Relaxed crystal structures

Tb2MgGe2 (P4/mbm), relaxed in r2SCAN:
{"group": "P4/mbm", "cell": {"a": 7.272, "c": 4.245}, "sites": [["Tb", "4g", 0.178, 0.678, 0], ["Mg", "2b", 0, 0, 0.5], ["Ge", "4h", 0.3778, 0.8778, 0.5]]}

Sr3Hg2 (P4/mbm), relaxed in r2SCAN:
{"group": "P4/mbm", "cell": {"a": 8.89, "c": 4.604}, "sites": [["Sr", "2a", 0, 0, 0], ["Sr", "4h", 0.1561, 0.6561, 0.5], ["Hg", "4g", 0.3613, 0.8613, 0]]}

Sr3Hg2 (P4/mbm), relaxed in PBEsol:
{"group": "P4/mbm", "cell": {"a": 8.827, "c": 4.479}, "sites": [["Sr", "2a", 0, 0, 0], ["Sr", "4h", 0.1558, 0.6558, 0.5], ["Hg", "4g", 0.3616, 0.8616, 0]]}

Tb2InGe2 (P4/mbm), relaxed in r2SCAN:
{"group": "P4/mbm", "cell": {"a": 7.365, "c": 4.205}, "sites": [["Tb", "4g", 0.1789, 0.6789, 0], ["In", "2b", 0, 0, 0.5], ["Ge", "4h", 0.3795, 0.8795, 0.5]]}

Dy2Ni2Sn (P4/mbm), relaxed in r2SCAN:
{"group": "P4/mbm", "cell": {"a": 7.302, "c": 3.65}, "sites": [["Dy", "4g", 0.1749, 0.6749, 0], ["Ni", "4h", 0.3804, 0.8804, 0.5], ["Sn", "2b", 0, 0, 0.5]]}
